Relaxed surfaces of Cs2Zr7Ta2C6Bi4 (R-3)

Miller indices refer to the conventional cell with roughly a = 5.8 Å, c = 48.0 Å. A slab's termination, or an adsorbate's site, needn't be the most stable one. Unless it was free, the lattice is the bulk crystal's, which may come from another functional.

A (0001) slab (4 Bi, 6 C, 2 Cs, 2 Ta and 7 Zr atoms, net moment 0.9 μB), relaxed in r2SCAN:
21
Lattice="5.7996 0 0 -2.8998 5.0226 0 0 0 30.0619" pbc="T T F"
Cs 0 0 8.2
Bi 2.9 1.674 10.103
Bi 0 3.348 10.102
Zr 3.869 0 12.559
Zr 0.965 1.672 12.559
Zr -1.934 3.351 12.559
C 1.984 0 13.73
C -0.992 1.718 13.73
C 1.908 3.304 13.73
Zr 0 0 15.031
Ta 2.9 1.674 15.031
Ta 0 3.348 15.031
C 3.816 0 16.332
C 0.992 1.718 16.332
C -1.908 3.304 16.332
Zr 1.93 0 17.503
Zr -0.966 1.672 17.503
Zr 1.935 3.351 17.503
Bi 2.9 1.674 19.96
Bi 0 3.348 19.959
Cs 0 0 21.862

A (0001) slab with Bi4C6Ta2Zr7 beyond the crystal's formula (16 Bi, 24 C, 6 Cs, 8 Ta and 28 Zr atoms, net moment 2.6 μB), relaxed in r2SCAN:
82
Lattice="5.7996 0 0 0 10.0453 0 0 0 46.123" pbc="T T F"
Cs 0.012 0 8.081
Bi 2.907 1.723 10.088
Bi 0.002 3.395 10.052
Bi 0.002 6.65 10.052
Bi 2.907 8.322 10.088
Zr 3.859 0 12.556
Zr 0.967 1.681 12.554
Zr 3.87 3.343 12.563
Zr 0.955 5.023 12.56
Zr 3.87 6.702 12.563
Zr 0.967 8.364 12.554
C 1.98 0 13.726
C 4.808 1.716 13.729
C 1.907 3.306 13.729
C 4.882 5.023 13.734
C 1.907 6.74 13.729
C 4.808 8.329 13.729
Zr 5.799 0 15.027
Ta 2.898 1.672 15.03
Ta 5.799 3.349 15.033
Zr 2.899 5.023 15.031
Ta 5.799 6.697 15.033
Ta 2.898 8.373 15.03
C 3.816 0 16.332
C 0.989 1.716 16.333
C 3.89 3.305 16.333
C 0.916 5.022 16.333
C 3.889 6.74 16.333
C 0.99 8.33 16.333
Zr 1.932 0.001 17.501
Zr 4.832 1.673 17.502
Zr 1.933 3.348 17.502
Zr 4.831 5.023 17.502
Zr 1.932 6.696 17.502
Zr 4.833 8.372 17.502
Bi 2.898 1.67 19.965
Bi 5.795 3.352 19.956
Bi 5.795 6.693 19.964
Bi 2.898 8.376 19.957
Cs 0 0 21.878
Cs 2.897 5.023 21.878
Cs 0.003 3.348 24.245
Cs 2.9 8.371 24.245
Bi 2.904 1.678 26.159
Bi 2.904 5.019 26.167
Bi 0.002 6.701 26.158
Bi 0.002 10.041 26.166
Zr 3.867 -0.001 28.621
Zr 0.968 1.675 28.621
Zr 3.868 3.348 28.621
Zr 0.967 5.023 28.621
Zr 3.868 6.698 28.621
Zr 0.968 8.37 28.622
C 1.91 0.042 29.79
C 4.81 1.631 29.79
C 1.984 3.349 29.79
C 4.81 5.066 29.79
C 1.91 6.655 29.79
C 4.884 8.371 29.791
Ta 2.9 1.674 31.09
Zr 0.001 3.348 31.092
Ta 2.9 5.022 31.09
Ta 0.002 6.699 31.093
Zr 2.901 8.371 31.096
Ta 0.002 10.043 31.093
C 3.891 0.042 32.394
C 0.993 1.631 32.394
C 3.817 3.348 32.389
C 0.993 5.066 32.394
C 3.892 6.655 32.394
C 0.92 8.371 32.397
Zr 1.933 0.007 33.569
Zr 4.829 1.669 33.56
Zr 1.945 3.349 33.563
Zr 4.829 5.028 33.56
Zr 1.933 6.69 33.569
Zr 4.841 8.371 33.567
Bi 5.792 0.049 36.035
Bi 5.792 6.648 36.035
Bi 2.898 1.721 36.071
Bi 2.898 4.976 36.071
Cs 2.888 8.371 38.042
